Relaxed point defects in CsWSe2N (Pbcm)

Each is one defect in a periodic cell, named by the atoms that it adds and removes. Nearby atoms may have rearranged, and its site needn't be the most stable one. Unless it was free, the lattice is the bulk crystal's, which may come from another functional.

One Se vacancy (Cs16N16Se31W16, charge +2), loosely relaxed in r2SCAN+rVV10:
79
Lattice="-13.6126 0 0 0 -13.8772 0 -6.8063 0 12.3546" pbc="T T T"
N -10.104 -10.841 0.084
Se -2.417 -13.355 1.538
W -10.584 -11.893 1.501
Se -5.866 -11.766 1.54
Se -12.839 -11.574 1.536
W -3.575 -11.357 1.538
Cs -7.51 -8.582 1.524
Cs -1.05 -8.332 1.547
Se -11.173 -6.458 1.548
Se -4.366 -6.421 1.549
Se -7.754 -4.857 1.547
Se -0.997 -4.792 1.554
W -10.022 -4.468 1.554
W -3.271 -4.393 1.552
Cs -13.033 -1.646 1.557
Cs -5.811 -1.496 1.552
N -10.086 -10.914 2.973
N -3.144 -10.417 3.086
N -10.41 -3.505 3.108
N -3.683 -3.454 3.116
Se -10.791 -0.144 3.852
Se -9.3 -7.741 4.373
W -9.969 -2.322 4.445
W -10.388 -9.767 4.467
Se -12.656 -9.357 4.48
Se -7.669 -2.273 4.507
Cs -12.802 -5.491 4.591
Se -4.271 -0.431 4.596
Cs -14.561 -12.512 4.695
Cs -7.559 -12.48 4.655
W -3.557 -9.515 4.673
Se -5.841 -9.189 4.716
Se -16.135 -7.45 4.707
Cs -5.807 -5.53 4.726
W -3.233 -2.489 4.656
Se -14.544 -2.246 4.712
N -9.948 -10.543 6.092
N -10.472 -3.029 6.097
N -16.729 -10.48 6.211
N -3.689 -3.33 6.256
Se -11.073 -6.207 7.496
Se -9.41 -13.511 7.622
Cs -7.809 -8.283 7.639
Se -7.78 -4.484 7.612
W -10.059 -4.131 7.579
Se -12.698 -11.57 7.676
Se -5.904 -11.571 7.749
W -10.394 -11.419 7.673
Cs -12.717 -1.277 7.696
Cs -5.928 -1.275 7.742
Se -16.226 -13.502 7.833
W -17.213 -11.412 7.758
Cs -14.611 -8.281 7.785
Se -14.592 -4.461 7.854
W -16.871 -4.106 7.893
Se -17.897 -6.177 7.966
N -9.915 -10.48 9.219
N -10.495 -3.342 9.209
N -16.768 -10.513 9.328
N -17.272 -2.993 9.377
Cs -7.75 -12.501 10.742
Se -12.641 -9.184 10.702
Se -9.317 -7.454 10.731
Cs -12.602 -5.539 10.724
Cs -14.353 -12.461 10.77
W -10.358 -9.515 10.755
W -10.038 -2.49 10.802
Se -7.735 -2.236 10.754
W -17.214 -9.71 10.936
Se -19.484 -9.317 10.938
Cs -6.001 -5.478 10.869
Se -11.083 -0.434 10.853
Se -16.12 -7.687 11.027
W -16.762 -2.3 11.034
Se -14.468 -2.289 10.954
Se -17.52 -0.095 11.709
N -9.95 -10.414 12.347
N -17.201 -3.5 12.347
N -10.487 -3.457 12.339

One Se vacancy (Cs16N16Se31W16), loosely relaxed in r2SCAN+rVV10:
79
Lattice="-13.6126 0 0 0 -13.8772 0 -6.8063 0 12.3546" pbc="T T T"
N -3.146 -10.44 0.009
N -3.674 -3.496 -0.001
Se -2.472 -13.407 1.539
Se -12.603 -12.029 1.547
Se -5.89 -11.744 1.544
W -3.591 -11.39 1.547
W -10.704 -10.687 1.548
Cs -7.633 -8.422 1.546
Se -11.125 -6.483 1.546
Se -4.355 -6.471 1.543
Se -0.963 -4.865 1.549
Se -7.725 -4.77 1.545
W -10.02 -4.463 1.544
W -3.242 -4.451 1.543
Cs -12.81 -1.676 1.545
Cs -5.852 -1.528 1.545
Cs -0.854 -8.528 1.552
N -9.78 -10.432 3.134
N -3.15 -10.446 3.091
N -10.47 -3.516 3.087
N -3.674 -3.491 3.084
Se -11.074 -0.472 4.468
Cs -14.506 -12.415 4.646
Cs -7.792 -12.443 4.553
W -3.575 -9.473 4.627
W -10.374 -9.446 4.615
Se -12.672 -9.151 4.621
Se -16.106 -7.431 4.602
Se -9.315 -7.397 4.621
Cs -12.702 -5.502 4.633
Cs -5.902 -5.495 4.645
W -10.033 -2.53 4.603
W -3.239 -2.536 4.628
Se -7.74 -2.218 4.617
Se -4.313 -0.494 4.616
Se -5.87 -9.165 4.651
Se -14.561 -2.211 4.665
N -16.729 -10.386 6.185
N -9.949 -10.368 6.18
N -3.693 -3.461 6.179
N -10.497 -3.433 6.167
Se -9.31 -13.376 7.689
Se -12.668 -11.633 7.738
Se -5.863 -11.635 7.711
W -17.183 -11.322 7.733
W -10.375 -11.326 7.718
Cs -14.55 -8.359 7.719
Cs -7.741 -8.359 7.727
Se -11.117 -6.435 7.717
Se -4.305 -6.438 7.725
Se -14.566 -4.694 7.719
Se -7.754 -4.689 7.717
W -16.857 -4.388 7.732
W -10.05 -4.387 7.708
Cs -12.673 -1.393 7.703
Cs -5.866 -1.394 7.739
Se -16.119 -13.372 7.752
N -16.753 -10.367 9.271
N -9.923 -10.396 9.27
N -10.498 -3.457 9.259
N -17.305 -3.432 9.272
Cs -7.699 -12.416 10.808
W -10.378 -9.473 10.823
W -17.175 -9.438 10.833
Se -12.671 -9.166 10.791
Se -19.475 -9.137 10.828
Se -16.109 -7.39 10.818
Se -9.297 -7.433 10.845
Cs -19.511 -5.494 10.807
Cs -12.703 -5.497 10.794
W -16.842 -2.533 10.838
W -10.045 -2.536 10.813
Se -14.55 -2.215 10.822
Se -7.754 -2.213 10.783
Se -11.119 -0.493 10.828
Cs -14.613 -12.441 10.899
Se -17.871 -0.473 10.967
N -16.585 -10.414 12.319
N -17.276 -3.522 12.352

One Se vacancy (Cs16N16Se31W16, charge +1, atomic moments summing to 0.8 μB), loosely relaxed in r2SCAN+rVV10:
79
Lattice="-13.6126 0 0 0 -13.8772 0 -6.8063 0 12.3546" pbc="T T T"
N -3.205 -10.402 0.026
N -3.715 -3.487 0.002
N -10.01 -10.073 0.197
Cs -1.202 -8.357 1.421
Se -2.407 -13.36 1.537
Cs -7.541 -8.387 1.486
Se -11.107 -6.481 1.515
Se -1.006 -4.865 1.542
Se -7.708 -4.761 1.549
W -9.999 -4.458 1.539
W -3.28 -4.431 1.547
Cs -12.867 -1.837 1.549
Se -11.944 -12.43 1.585
Se -5.875 -11.758 1.604
W -3.59 -11.378 1.569
Se -4.396 -6.451 1.556
Cs -5.862 -1.511 1.563
W -10.805 -10.479 1.831
N -9.419 -10.542 3.131
N -3.142 -10.452 3.124
N -10.467 -3.529 3.086
N -3.699 -3.465 3.086
Se -12.264 -9.242 3.525
W -10.107 -9.505 4.547
Se -11.057 -0.494 4.507
Cs -14.481 -12.411 4.623
Se -16.024 -7.477 4.636
Se -9.111 -7.439 4.591
Cs -12.711 -5.512 4.596
W -10.022 -2.556 4.61
W -3.241 -2.52 4.633
Se -7.725 -2.275 4.65
Se -4.282 -0.459 4.643
Cs -7.645 -12.555 4.666
W -3.544 -9.493 4.68
Se -5.825 -9.151 4.683
Cs -5.868 -5.482 4.657
Se -14.559 -2.226 4.674
N -9.936 -10.377 6.178
N -10.512 -3.461 6.165
N -3.702 -3.445 6.179
N -16.735 -10.384 6.266
Se -9.354 -13.382 7.719
Se -12.728 -11.649 7.715
W -10.432 -11.345 7.703
Cs -14.549 -8.362 7.74
Se -11.142 -6.479 7.652
Se -4.337 -6.416 7.73
Se -14.579 -4.705 7.701
Se -7.796 -4.714 7.716
W -16.868 -4.376 7.731
W -10.087 -4.419 7.705
Cs -12.703 -1.426 7.694
Se -16.112 -13.332 7.825
Se -5.869 -11.628 7.767
W -17.194 -11.298 7.829
Cs -7.736 -8.373 7.769
Cs -5.876 -1.41 7.756
N -9.997 -10.441 9.268
N -10.54 -3.49 9.259
N -17.308 -3.414 9.269
N -16.802 -10.362 9.411
Se -9.461 -7.431 10.748
Cs -7.701 -12.395 10.833
W -10.473 -9.502 10.804
Se -12.767 -9.236 10.761
Se -16.183 -7.307 10.765
Cs -12.751 -5.504 10.776
Cs -19.556 -5.419 10.806
W -16.84 -2.522 10.838
W -10.09 -2.544 10.802
Se -14.551 -2.18 10.824
Se -7.805 -2.19 10.762
Se -11.164 -0.501 10.813
W -17.274 -9.329 10.893
Se -19.572 -9.034 10.852
Cs -14.725 -12.42 11.028
Se -17.94 -0.49 10.974
N -17.26 -3.521 12.349

One Se vacancy (Cs16N16Se31W16, charge +2), loosely relaxed in HSE06:
79
Lattice="-13.6126 0 0 0 -13.8772 0 -6.8063 0 12.3546" pbc="T T T"
N -10.367 -3.474 0
N -10.134 -10.839 0.084
Se -2.4 -13.318 1.538
W -10.607 -11.887 1.483
Se -5.849 -11.784 1.538
Se -12.848 -11.558 1.528
W -3.576 -11.35 1.536
Cs -7.486 -8.588 1.516
Cs -1.077 -8.332 1.543
Se -11.169 -6.411 1.547
Se -7.752 -4.851 1.548
Se -4.352 -6.403 1.553
Se -1.001 -4.814 1.555
W -10.005 -4.447 1.555
W -3.26 -4.391 1.554
Cs -13.065 -1.647 1.561
Cs -5.798 -1.501 1.554
N -10.111 -10.941 2.959
N -3.165 -10.416 3.083
N -10.386 -3.488 3.102
N -3.662 -3.461 3.116
Se -10.783 -0.179 3.873
Se -9.327 -7.789 4.348
W -10.408 -9.799 4.462
Se -12.659 -9.384 4.458
W -9.951 -2.33 4.451
Se -7.664 -2.273 4.505
Cs -12.79 -5.474 4.587
Se -4.267 -0.462 4.595
Cs -14.575 -12.503 4.706
Cs -7.547 -12.5 4.664
W -3.577 -9.52 4.664
Se -5.847 -9.189 4.706
Se -16.146 -7.479 4.698
Cs -5.783 -5.538 4.725
W -3.226 -2.501 4.655
Se -14.554 -2.229 4.708
N -9.98 -10.554 6.085
N -10.447 -3.043 6.094
N -16.756 -10.468 6.205
N -3.662 -3.327 6.261
Se -11.064 -6.181 7.493
Cs -7.831 -8.285 7.631
Se -7.78 -4.48 7.608
W -10.044 -4.125 7.583
Se -9.408 -13.471 7.662
Se -12.697 -11.601 7.687
Se -5.903 -11.597 7.73
W -17.227 -11.396 7.745
W -10.408 -11.408 7.682
Cs -12.705 -1.295 7.692
Cs -5.927 -1.287 7.74
Se -16.221 -13.456 7.805
Cs -14.626 -8.284 7.786
Se -14.594 -4.441 7.871
W -16.857 -4.079 7.901
Se -17.877 -6.134 7.988
N -9.942 -10.47 9.222
N -10.468 -3.35 9.212
N -16.801 -10.509 9.325
N -17.244 -2.975 9.389
Cs -7.763 -12.487 10.732
Se -12.647 -9.181 10.71
Se -9.334 -7.48 10.737
Cs -12.577 -5.547 10.732
Cs -14.325 -12.47 10.756
W -10.377 -9.521 10.76
W -10.028 -2.506 10.806
Se -7.742 -2.22 10.755
W -17.236 -9.716 10.924
Se -19.489 -9.325 10.941
Cs -5.995 -5.459 10.874
Se -11.08 -0.473 10.85
Se -16.145 -7.713 11.038
W -16.742 -2.289 11.041
Se -14.461 -2.29 10.969
Se -17.502 -0.105 11.727
N -9.971 -10.414 12.346
N -10.466 -3.464 12.343

One Se vacancy (Cs16N16Se31W16, charge +1, atomic moments summing to 0.9 μB), loosely relaxed in HSE06:
79
Lattice="-13.6126 0 0 0 -13.8772 0 -6.8063 0 12.3546" pbc="T T T"
N -3.222 -10.403 0.028
N -10.434 -3.51 -0.001
N -3.692 -3.481 0.001
N -10.042 -10.074 0.212
Cs -1.226 -8.329 1.417
Se -2.414 -13.333 1.535
Cs -7.544 -8.396 1.489
Se -11.1 -6.453 1.523
Se -1.009 -4.856 1.538
Se -7.717 -4.762 1.547
W -9.993 -4.447 1.54
W -3.27 -4.415 1.546
Cs -12.864 -1.835 1.547
Se -11.933 -12.44 1.612
Se -5.868 -11.772 1.603
W -3.598 -11.368 1.572
Se -4.391 -6.413 1.555
Cs -5.859 -1.521 1.562
W -10.814 -10.488 1.846
N -9.417 -10.565 3.129
N -3.159 -10.449 3.125
N -10.448 -3.518 3.081
N -3.676 -3.462 3.086
Se -12.25 -9.23 3.483
W -10.116 -9.535 4.53
Se -11.052 -0.515 4.504
Cs -14.5 -12.433 4.634
Se -16.031 -7.502 4.639
Se -9.123 -7.485 4.581
Cs -12.711 -5.489 4.598
W -10.014 -2.558 4.608
W -3.228 -2.529 4.634
Se -7.731 -2.273 4.637
Se -4.275 -0.489 4.642
Cs -7.654 -12.564 4.66
W -3.551 -9.5 4.683
Se -5.816 -9.142 4.688
Cs -5.873 -5.483 4.661
Se -14.559 -2.217 4.672
N -9.956 -10.389 6.165
N -10.489 -3.456 6.164
N -3.674 -3.453 6.177
N -16.755 -10.382 6.27
Se -9.357 -13.351 7.717
Se -12.726 -11.656 7.721
W -10.444 -11.335 7.699
Se -11.141 -6.441 7.658
Se -4.325 -6.388 7.733
Se -14.576 -4.714 7.702
Se -7.798 -4.715 7.712
W -16.851 -4.371 7.732
W -10.075 -4.404 7.705
Cs -12.691 -1.418 7.696
Se -16.113 -13.299 7.834
Se -5.862 -11.638 7.758
W -17.204 -11.287 7.833
Cs -14.567 -8.36 7.758
Cs -7.748 -8.369 7.752
Cs -5.857 -1.409 7.756
N -10.023 -10.436 9.264
N -10.518 -3.484 9.258
N -17.28 -3.42 9.272
N -16.833 -10.374 9.427
Cs -7.709 -12.398 10.819
W -10.484 -9.514 10.807
Se -12.765 -9.241 10.769
Se -19.575 -9.012 10.842
Se -9.475 -7.46 10.753
Se -16.197 -7.339 10.757
Cs -12.742 -5.505 10.776
Cs -19.54 -5.415 10.804
W -16.829 -2.528 10.838
W -10.076 -2.548 10.801
Se -14.555 -2.17 10.833
Se -7.804 -2.184 10.761
Se -11.164 -0.533 10.817
W -17.293 -9.34 10.901
Cs -14.734 -12.435 11.027
Se -17.932 -0.517 10.975

One Se vacancy (Cs16N16Se31W16), relaxed in HSE06:
79
Lattice="-13.6126 0 0 0 -13.8772 0 -6.8063 0 12.3546" pbc="T T T"
N -3.168 -10.435 0.011
N -10.449 -3.509 -0.001
N -3.655 -3.49 -0.001
Se -2.484 -13.374 1.545
Se -12.596 -12.023 1.542
Se -5.889 -11.747 1.539
W -3.607 -11.379 1.546
W -10.718 -10.703 1.549
Cs -14.438 -8.535 1.547
Cs -7.632 -8.397 1.546
Se -11.107 -6.457 1.542
Se -4.355 -6.428 1.543
Se -0.969 -4.852 1.546
Se -7.736 -4.772 1.544
W -10.015 -4.446 1.544
W -3.234 -4.434 1.544
Cs -12.807 -1.666 1.545
Cs -5.852 -1.526 1.542
N -9.799 -10.429 3.132
N -3.171 -10.444 3.088
N -10.45 -3.503 3.085
N -3.657 -3.484 3.084
Cs -7.811 -12.462 4.545
Se -11.068 -0.492 4.486
Cs -14.505 -12.414 4.631
W -10.388 -9.461 4.61
W -3.588 -9.491 4.629
Se -12.674 -9.139 4.635
Se -16.116 -7.472 4.592
Se -9.314 -7.432 4.627
Cs -12.692 -5.499 4.63
Cs -5.896 -5.502 4.646
W -10.02 -2.533 4.603
W -3.231 -2.542 4.63
Se -7.74 -2.216 4.611
Se -4.317 -0.524 4.621
Se -5.865 -9.16 4.658
Se -14.565 -2.21 4.661
N -16.751 -10.398 6.185
N -9.97 -10.374 6.176
N -3.673 -3.462 6.179
N -10.477 -3.431 6.166
Se -9.307 -13.352 7.694
Se -12.665 -11.635 7.741
Se -5.86 -11.638 7.712
W -17.192 -11.321 7.735
W -10.384 -11.322 7.715
Cs -14.556 -8.363 7.722
Cs -7.748 -8.363 7.724
Se -11.107 -6.405 7.714
Se -4.306 -6.405 7.732
Se -14.571 -4.696 7.727
Se -7.763 -4.693 7.72
W -16.849 -4.377 7.733
W -10.041 -4.376 7.708
Cs -12.659 -1.389 7.693
Cs -5.854 -1.39 7.75
Se -16.114 -13.35 7.757
N -16.775 -10.376 9.276
N -9.943 -10.406 9.27
N -10.478 -3.456 9.26
N -17.284 -3.427 9.272
Cs -7.697 -12.412 10.812
W -17.191 -9.455 10.837
W -10.389 -9.488 10.82
Se -12.666 -9.16 10.787
Se -19.476 -9.127 10.814
Se -9.303 -7.468 10.846
Se -16.113 -7.429 10.815
Cs -19.498 -5.493 10.812
Cs -12.699 -5.5 10.795
W -16.826 -2.536 10.837
W -10.035 -2.542 10.813
Se -14.546 -2.217 10.827
Se -7.756 -2.208 10.781
Se -11.122 -0.524 10.826
Cs -14.626 -12.46 10.903
Se -17.877 -0.497 10.958
N -16.605 -10.418 12.321
